Relaxed structures: amorphous Sb23Ga17Se60

A learned potential made each cell by melting and quenching, and DFT then relaxed it at 0 K.

A cell of the glass, with its volume free (17 Ga, 23 Sb and 60 Se atoms), relaxed in r2SCAN+rVV10:
100
Lattice="14.2397 0 0 0 14.2397 0 0 0 14.2397" pbc="T T T"
Se 5.143 12.638 0.057
Se 12.352 4.17 0.228
Sb 12.723 7.644 0.197
Se 1.578 11.912 0.184
Sb 11.363 1.675 0.324
Ga 3.5 1.823 0.491
Se 5.85 9.055 0.638
Se 2.413 4.08 0.653
Sb 7.248 11.261 0.759
Se 8.889 3.625 1.128
Se 13.839 9.667 1.454
Se 9.88 9.471 1.607
Ga 11.769 11.051 1.557
Ga 7.292 2.024 1.746
Se 8.132 14.017 2.081
Se 5.903 5.806 2.244
Se 2.088 7.319 2.318
Se 2.98 0.54 2.392
Sb 0.467 3.936 2.437
Ga 3.609 5.405 2.372
Sb 0.423 0.959 2.639
Se 11.508 1.628 3.14
Ga 10.202 3.666 3.113
Se 11.24 5.818 3.306
Sb 3.048 9.593 3.252
Se 6.623 10.801 3.431
Se 5.815 2.305 3.681
Se 12.199 11.924 3.75
Sb 6.393 13.825 4.015
Se 2.589 4.176 4.245
Sb 13.146 9.563 4.256
Ga 5.898 6.821 4.37
Sb 8.877 10.203 4.623
Se 8.099 7.699 5.113
Se 4.688 8.809 5.108
Se 1.336 9.971 5.138
Ga 9.917 6.028 5.23
Se 13.904 6.122 5.323
Se 9.194 3.697 5.435
Se 8.453 14.2 5.51
Sb 12.749 2.558 5.604
Ga 6.78 3.428 5.61
Se 0.724 1.131 5.68
Sb 2.13 6.138 6.057
Se 5.591 5.389 6.235
Se 3.886 13.375 6.346
Se 11.641 0.345 6.41
Sb 3.247 1.866 6.545
Se 12.476 9.782 6.955
Se 8.233 10.997 7.019
Ga 13.1 7.453 7.157
Se 10.713 6.882 7.373
Se 6.077 2.295 7.641
Se 0.395 12.491 7.576
Se 2.217 4.266 7.915
Sb 7.258 14.207 7.855
Se 12.456 3.459 8.269
Sb 7.24 8.936 8.251
Sb 2.831 12.938 8.604
Sb 12.924 0.127 8.656
Se 9.389 1.025 8.937
Ga 10.711 4.988 8.874
Se 2.319 1.288 8.995
Se 0.274 7.145 9.033
Ga 0.115 4.735 9.11
Sb 3.513 9.347 9.075
Se 4.677 7.049 9.262
Sb 13.506 10.821 9.329
Se 11.429 12.376 9.422
Se 8.405 4.845 9.478
Se 5.74 10.633 9.589
Se 9.177 8.901 10.046
Se 5.682 0.133 10.704
Ga 3.984 1.783 10.846
Se 4.953 3.94 10.855
Sb 3.113 5.719 10.893
Se 11.608 6.049 10.921
Ga 9.191 6.567 10.946
Se 0.394 3.657 11.212
Se 0.269 12.943 11.208
Sb 8.645 1.949 11.26
Se 2.313 9.708 11.327
Se 11.285 1.9 11.629
Ga 12.419 4.013 12.054
Sb 2.734 12.527 12.206
Sb 6.345 8.511 12.411
Se 8.241 10.584 12.397
Se 11.831 9.089 12.484
Se 2.492 1.118 12.627
Se 8.663 14.118 12.847
Ga 6.31 0.078 13.045
Se 0.566 6.813 13.136
Se 4.221 6.6 13.179
Se 8.378 6.861 13.214
Ga 9.705 9.011 13.505
Ga 13.834 12.982 13.571
Sb 2.449 8.431 13.868
Se 11.539 12.554 13.995
Se 5.791 2.284 14.075
Se 13.988 1.114 14.212

A cell of the glass, with its volume free (17 Ga, 23 Sb and 60 Se atoms), relaxed in r2SCAN+rVV10:
100
Lattice="14.2772 0 0 0 14.2772 0 0 0 14.2772" pbc="T T T"
Sb 2.68 9.734 0.028
Se 2.978 6.452 0.051
Se 8.134 2.17 0.188
Ga 6.71 4.052 0.187
Se 10.418 13.747 0.188
Se 11.672 3.622 0.267
Se 4.562 0.887 0.368
Sb 12.79 12.43 0.638
Se 7.56 6.261 0.73
Se 13.756 6.92 1.293
Sb 5.816 12.006 1.352
Se 5.091 9.435 1.566
Sb 13.244 2.247 1.832
Se 1.242 3.656 1.867
Se 0.891 10.394 1.911
Se 5.059 4.229 2.046
Sb 10.84 5.359 2.078
Ga 2.294 12.388 2.224
Ga 8.414 2.036 2.524
Ga 10.064 13.142 2.561
Sb 4.388 1.822 2.823
Se 8.344 11.416 2.822
Se 1.071 0.001 2.944
Ga 7.028 5.538 2.952
Se 12.1 11.919 3.232
Se 6.596 0.889 3.646
Se 10.263 0.937 3.595
Se 8.956 4.187 3.648
Sb 0.248 5.922 3.562
Se 4.116 12.232 3.804
Se 12.444 4.332 3.891
Ga 4.422 9.823 3.934
Ga 0.803 9.418 4.24
Se 13.181 8.006 4.468
Se 9.485 8.063 4.455
Ga 13.918 13.212 4.531
Se 2.813 8.233 4.581
Se 5.962 6.357 4.874
Sb 7.439 12.121 5.213
Sb 11.1 9.739 5.615
Se 6.153 9.886 5.71
Se 0.305 11.213 5.7
Ga 7.617 7.749 5.872
Sb 4.422 3.323 6.02
Sb 0.61 2.488 6.125
Se 2.516 5.048 6.308
Se 13.437 0.27 6.43
Sb 11.073 2.712 6.601
Se 8.447 2.39 6.681
Se 9.459 11.662 6.697
Se 2.857 1.345 6.768
Se 11.068 5.321 7.047
Se 5.905 0.117 7.725
Se 2.934 12.397 7.841
Se 4.378 7.81 7.855
Sb 1.9 10.028 7.946
Se 11.572 8.72 7.972
Se 0.315 7.192 8.079
Se 7.929 7.165 8.193
Se 5.54 4.118 8.295
Ga 13.064 5.376 8.388
Ga 3.564 5.655 8.396
Sb 8.723 0.545 8.505
Se 14.167 3.215 8.507
Sb 9.237 9.281 8.918
Se 13.96 11.039 9.13
Ga 4.913 12.577 9.12
Se 10.989 1.968 9.155
Sb 9.496 4.312 9.442
Se 6.298 10.606 9.43
Sb 5.311 1.709 9.759
Ga 4.839 8.669 10.011
Ga 1.127 7.494 10.303
Se 7.779 1.936 10.517
Se 13.24 14.072 10.532
Se 11.859 5.026 10.599
Se 2.428 5.428 10.589
Se 2.587 9.487 10.573
Sb 1.112 12.631 10.637
Se 9.418 12.438 10.944
Se 2.302 1.524 11.188
Se 9.809 8.653 11.435
Ga 7.101 11.94 11.378
Se 5.19 13.447 11.374
Sb 12.669 10.001 11.569
Sb 14.021 1.974 11.683
Se 8.633 4.894 11.917
Se 5.777 7.694 11.926
Se 13.792 7.691 12.082
Ga 4.141 6.04 12.252
Se 5.252 3.828 12.409
Sb 10.591 6.41 12.458
Se 0.389 11.281 12.828
Ga 9.637 11.783 13.238
Sb 3.035 2.603 13.446
Se 7.405 10.838 13.536
Se 0.073 0.9 14.032
Sb 0.725 5.212 14.067
Se 11.396 10.264 14.113
Se 3.292 12.311 14.251

A cell of the glass, with its volume free (17 Ga, 23 Sb and 60 Se atoms), relaxed in r2SCAN+rVV10:
100
Lattice="14.1655 0 0 0 14.1655 0 0 0 14.1655" pbc="T T T"
Ga 1.24 3.321 0.484
Se 5.142 4.164 0.581
Sb 11.487 10.698 0.627
Se 1.051 12.711 0.738
Se 4.543 11.488 0.818
Sb 9.372 7.616 0.861
Se 0.053 8.963 0.883
Se 13.32 2.319 1.067
Se 3.901 7.762 1.115
Se 8.912 3.569 1.175
Ga 5.64 9.396 1.373
Se 11.136 13.521 1.448
Se 7.731 13.683 1.505
Ga 13.498 14.161 1.63
Se 3.692 0.715 1.707
Se 11.769 5.881 1.814
Sb 0.181 6.578 1.785
Ga 5.447 13.403 2.216
Se 9.907 9.572 2.452
Se 2.25 4.055 2.601
Sb 4.779 5.784 2.586
Sb 1.467 10.313 2.636
Se 7.457 6.4 2.807
Ga 3.613 2.228 3.451
Se 6.151 10.029 3.606
Ga 11.066 13.992 3.77
Sb 11.789 4.341 3.942
Se 13.39 10.781 3.888
Se 13.454 0.437 4.128
Se 2.052 8.062 4.279
Se 9.478 1.7 4.491
Se 5.661 3.254 4.475
Sb 7.499 8.126 4.723
Se 5.953 13.344 4.681
Sb 13.689 7.691 4.99
Ga 7.058 1.311 5.076
Se 13.97 5.049 5.143
Se 2.467 12.028 5.138
Se 10.285 6.094 5.23
Ga 0.13 12.57 5.201
Se 10.034 12.457 5.363
Se 2.603 1.558 5.629
Se 5.435 7.044 5.902
Sb 3.992 9.228 6.007
Ga 3.912 13.715 6.016
Ga 4.019 3.394 6.404
Se 2.616 5.326 6.578
Sb 9.798 0.453 6.951
Se 12.761 2.339 6.968
Se 10.607 9.283 6.951
Ga 11.446 11.568 7.247
Sb 10.14 4.632 7.343
Se 0.193 8.412 7.341
Se 6.981 10.794 7.312
Se 7.388 1.171 7.445
Se 13.656 12.381 7.525
Se 7.989 5.525 8.443
Ga 12.25 8.219 8.433
Se 4.927 3.3 8.543
Ga 8.947 10.309 8.517
Se 4.019 13.171 8.467
Sb 14.08 3.982 8.551
Se 3.77 9.012 8.631
Sb 4.072 5.869 8.699
Sb 12.929 0.665 9.009
Se 11.847 5.875 8.967
Ga 6.042 11.959 9.133
Se 10.085 12.4 9.052
Se 1.285 1.372 9.205
Sb 1.513 9.202 10.122
Sb 8.598 3.627 10.2
Se 1.891 5.83 10.215
Se 12.536 9.742 10.249
Se 8.802 8.649 10.304
Sb 5.02 0.818 10.411
Se 7.292 13.651 10.416
Se 12.813 3.08 10.762
Se 1.721 11.774 10.832
Se 5.228 10.627 11.083
Se 5.713 6.756 11.469
Ga 0.568 1.715 11.55
Ga 10.579 9.684 11.617
Se 6.446 3.456 11.667
Ga 6.77 8.869 11.68
Se 9.701 5.302 11.827
Se 13.117 14.153 12.136
Se 2.52 8.791 12.453
Se 9.626 1.268 12.59
Sb 2.967 6.239 12.603
Sb 14.039 11.81 12.639
Se 4.283 13.926 12.646
Se 2.42 2.541 12.738
Se 10.081 11.682 12.794
Sb 6.286 12.309 12.911
Sb 7.054 5.393 13.395
Se 11.408 8.242 13.372
Sb 10.794 3.434 13.476
Se 0.403 5.473 13.609
Se 7.532 9.392 13.955
Sb 7.506 1.662 14.135

A cell of the glass, with its volume free (17 Ga, 23 Sb and 60 Se atoms), relaxed in r2SCAN+rVV10:
100
Lattice="14.3847 0 0 0 14.3847 0 0 0 14.3847" pbc="T T T"
Se 8.182 1.74 0.095
Se 12.863 3.868 0.087
Se 9.515 10.623 0.123
Sb 0.208 9.667 0.314
Se 6.253 13.13 0.981
Se 9.38 5.009 1.093
Se 4.626 5.767 1.111
Ga 3.194 7.727 1.343
Sb 10.423 1.557 1.449
Sb 14.146 13.312 1.447
Sb 4.253 0.312 1.481
Se 1.763 2.759 1.488
Sb 0.197 5.499 1.656
Se 12.56 7.195 1.742
Se 4.397 9.729 1.861
Se 7.545 8.009 1.971
Se 5.666 2.333 2.157
Ga 10.366 11.488 2.162
Se 12.762 11.261 2.294
Ga 3.791 3.78 2.366
Se 9.348 13.723 2.546
Se 1.785 12.276 2.632
Se 1.494 7.631 3.125
Sb 9.308 6.497 3.215
Sb 7.253 10.4 3.194
Sb 5.566 6.757 3.555
Ga 0.869 2.273 3.689
Se 13.295 0.892 4.033
Se 14.239 4.517 4.144
Se 7.367 5.002 4.143
Se 9.638 10.453 4.201
Sb 3.751 10.052 4.453
Ga 2.355 13.484 4.575
Se 3.852 4.605 4.655
Ga 1.83 5.857 4.8
Se 4.511 12.475 4.835
Se 2.764 1.418 4.892
Se 9.289 2.129 4.95
Sb 9.974 13.989 5.119
Se 6.174 9.367 5.301
Se 12.155 8.257 5.444
Se 13.428 11.675 5.766
Sb 6.922 1.486 5.9
Se 7.676 13.358 6.046
Sb 0.079 9.044 6.226
Ga 13.86 0.704 6.352
Se 0.893 13.013 6.565
Se 1.275 6.448 7.068
Se 5.27 6.486 7.137
Se 8.745 7.501 7.093
Ga 10.807 8.686 7.341
Se 12.123 4.882 7.465
Sb 9.545 4.957 7.53
Se 2.906 9.851 7.486
Se 0.459 2.511 7.596
Se 10.129 11.051 7.825
Ga 12.356 12.07 7.937
Se 12.094 0.15 7.987
Ga 3.28 7.522 7.968
Sb 2.789 0.555 8.246
Se 7.809 2.227 8.216
Se 4.836 13.322 8.567
Se 4.04 2.684 8.867
Se 6.361 9.995 9.02
Sb 14.354 9.074 9.137
Ga 4.139 11.088 9.129
Sb 6.469 7.327 9.249
Ga 13.804 1.352 9.411
Se 11.842 8.296 9.513
Se 13.906 11.515 9.625
Ga 12.071 4.761 9.851
Sb 6.096 1.571 10.104
Se 9.677 5.15 10.142
Ga 10.384 10.239 10.149
Se 3.877 7.034 10.329
Se 1.144 14.306 10.447
Se 9.136 0.983 10.956
Se 12.48 2.53 11.01
Se 2.827 10.972 11.127
Se 13.6 6.025 11.191
Se 10.868 12.351 11.223
Se 8.956 8.85 11.39
Ga 7.036 10.205 11.377
Se 6.438 3.748 11.586
Se 6.657 12.556 11.685
Ga 3.618 8.873 11.902
Sb 8.886 3.241 12.238
Se 1.964 3.461 12.225
Ga 14.049 3.982 12.254
Se 12.868 9.128 12.845
Sb 1.536 1.032 12.857
Se 4.074 0.494 13.093
Se 5.678 9.198 13.115
Sb 9.069 13.841 13.094
Sb 4.778 12.014 13.432
Sb 11.819 11.445 13.505
Se 1.999 7.908 13.57
Se 0.686 12.061 13.663
Se 11.594 0.33 13.906
Sb 11.376 6.043 14.11

A cell of the glass, with its volume free (17 Ga, 23 Sb and 60 Se atoms), relaxed in r2SCAN+rVV10:
100
Lattice="14.1883 0 0 0 14.1883 0 0 0 14.1883" pbc="T T T"
Ga 8.032 8.201 0.042
Sb 1.499 1.67 0.087
Se 11.252 3.531 0.394
Se 1.544 4.24 0.361
Se 6.181 14.185 0.502
Se 7.445 3.057 0.577
Ga 0.89 11.891 0.596
Sb 11.158 0.724 0.794
Se 0.469 9.411 0.83
Se 10.236 8.986 0.96
Ga 9.207 4.555 1.151
Ga 9.6 11.356 1.314
Ga 3.931 13.471 1.305
Sb 5.417 6.174 1.804
Se 6.578 8.486 1.85
Se 3.242 1.501 1.938
Se 13.524 1.334 1.973
Se 3.116 7.304 2.213
Se 11.646 12.423 2.188
Sb 13.097 3.989 2.269
Ga 7.474 13.804 2.615
Se 4.439 11.477 2.703
Se 0.795 12.701 2.835
Se 9.459 1.12 2.897
Se 7.898 11.505 2.88
Ga 10.215 7.564 3.109
Se 8.868 5.619 3.207
Se 12.576 7.128 3.262
Ga 2.349 11.287 3.938
Se 6.02 0.608 4.226
Sb 11.282 13.832 4.368
Se 11.841 3.423 4.475
Se 1.069 5.29 4.488
Se 1.404 9.205 4.519
Sb 13.247 10.273 4.787
Ga 5.248 12.651 4.757
Se 9.25 8.861 4.97
Se 4.476 3.997 5.07
Se 1.645 1.151 5.22
Sb 12.818 5.629 5.446
Se 4.909 8.025 5.351
Ga 2.171 3.434 5.565
Se 10.105 12.029 5.751
Se 6.789 11.286 6.142
Se 3.242 12.228 6.083
Se 13.821 12.544 6.066
Sb 7.794 6.912 6.202
Se 7.864 3.732 6.593
Sb 3.346 6.431 6.69
Se 13.084 8.818 6.977
Ga 5.535 3.455 7.133
Se 8.55 0.452 7.176
Sb 4.659 10.087 7.209
Ga 2.23 1.1 7.481
Sb 10.524 8.961 7.492
Se 9.999 6.342 7.607
Se 4.778 1.165 7.89
Se 11.432 2.635 7.936
Se 1.559 3.399 8.058
Sb 10.72 13.292 8.076
Sb 0.564 11.489 8.228
Se 2.502 8.341 8.295
Se 7.269 8.565 8.261
Sb 7.008 12.804 8.529
Sb 8.95 2.607 8.671
Se 5.022 5.267 8.691
Se 13.383 6.062 9.005
Se 1.432 13.824 9.179
Se 9.153 11.645 9.39
Ga 3.126 4.141 9.75
Se 12.586 11.557 9.767
Ga 0.963 7.363 9.858
Se 4.95 11.18 9.991
Sb 8.493 7.135 10.112
Ga 11.93 2.717 10.349
Sb 4.461 0.467 10.482
Se 10.714 8.426 10.506
Ga 11.887 6.265 10.827
Se 7.071 0.316 11.12
Se 10.388 4.406 11.069
Se 11.014 0.561 11.158
Se 2.319 5.876 11.229
Sb 4.969 8.871 11.212
Se 1.023 9.405 11.191
Se 14.137 2.748 11.27
Sb 13.339 13.6 11.299
Se 4.016 2.761 11.533
Se 7.54 9.139 11.915
Ga 0.498 4.747 12.449
Sb 7.047 4.45 12.646
Sb 13.196 9.271 12.782
Sb 6.846 12.446 12.833
Se 13.003 6.462 12.999
Se 9.395 12.394 13.33
Se 5.051 5.891 13.404
Se 8.983 6.147 13.427
Se 4.302 9.711 13.547
Se 12.961 12.186 13.53
Se 2.693 12.81 13.527
Sb 2.491 7.937 13.981

A cell of the glass, with its volume free (17 Ga, 23 Sb and 60 Se atoms), relaxed in r2SCAN+rVV10:
100
Lattice="14.2749 0 0 0 14.2749 0 0 0 14.2749" pbc="T T T"
Sb 13.885 5.349 0.14
Sb 4.242 5.248 0.422
Se 9.954 7.25 0.436
Ga 1.183 2.33 0.696
Sb 1.996 13.36 0.679
Sb 9.058 9.781 0.84
Sb 6.123 1.625 0.928
Sb 4.4 9.381 0.861
Ga 0.315 9.652 1.201
Se 11.29 13.81 1.379
Se 7.468 12.316 1.47
Sb 7.832 6.335 1.625
Se 1.446 4.44 1.838
Ga 12.369 11.739 1.755
Se 11.816 4.641 1.89
Se 8.504 1.905 1.976
Se 3.765 7.191 2.177
Se 0.561 0.648 2.272
Se 5.228 3.712 2.27
Se 0.109 7.546 2.363
Se 7.31 8.785 2.486
Ga 9.595 12.742 2.584
Se 3.81 11.164 2.684
Se 0.289 11.512 2.684
Se 10.584 10.473 2.983
Sb 12.004 7.015 3.441
Se 5.391 0.247 3.622
Sb 13.404 3.427 3.691
Sb 6.088 11.968 3.664
Ga 7.691 1.014 4.006
Se 10.976 2.25 4.299
Sb 2.246 8.125 4.588
Sb 2.561 1.869 4.918
Se 9.27 5.836 4.91
Se 8.993 13.364 4.852
Sb 5.364 6.428 5.078
Se 13.263 5.541 5.193
Se 2.823 5.618 5.193
Se 12.76 9.207 5.2
Se 12.94 13.329 5.3
Ga 11.002 0.292 5.731
Se 7.535 2.635 5.82
Ga 9.774 3.666 5.806
Se 4.5 8.738 5.915
Se 2.476 13.738 6.053
Se 8.847 9.165 6.239
Se 0.447 2.519 6.33
Ga 0.183 0.127 6.795
Se 4.185 2.735 6.805
Sb 0.41 8.415 6.859
Ga 11.129 9.328 6.96
Se 1.294 10.795 7.164
Se 5.971 13.547 7.233
Sb 8.926 6.759 7.345
Se 6.124 5.663 7.447
Ga 7.609 0.909 7.553
Ga 3.967 0.529 7.798
Se 10.883 4.053 7.89
Se 11.631 11.439 7.945
Se 9.941 0.283 8.001
Sb 6.672 10.434 8.031
Se 11.578 7.291 8.181
Sb 3.571 5.309 8.394
Ga 13.965 11.565 8.759
Se 2.819 7.785 9.081
Se 14.112 13.941 9.102
Ga 9.815 2.448 9.165
Se 0.917 4.442 9.257
Se 7.337 2.481 9.438
Se 4.49 11.165 9.405
Se 6.867 8.302 9.566
Se 8.209 11.828 9.721
Se 3.482 0.914 10.123
Ga 10.595 11.288 10.084
Sb 0.69 6.889 10.295
Ga 10.652 7.034 10.439
Se 4.588 4.478 10.595
Se 0.015 10.26 10.732
Se 8.596 5.804 10.775
Sb 2.366 12.927 10.853
Ga 8.112 9.697 11.022
Se 10.357 2.103 11.525
Sb 2.235 3.64 11.479
Se 10.444 9.221 11.455
Se 12.13 5.554 11.628
Sb 7.836 1.139 11.669
Se 11.243 12.857 11.691
Sb 4.66 10.137 11.773
Ga 13.223 11.69 12.318
Se 1.89 6.124 12.52
Sb 9.89 4.598 12.639
Se 4.204 12.533 12.732
Se 0.436 13.634 12.756
Se 7.022 10.456 12.94
Se 6.89 3.104 13.005
Se 13.823 2.962 13.301
Se 6.382 6.443 13.746
Se 2.084 9.534 13.913
Se 3.147 1.373 13.986
Se 12.588 10.158 14.131
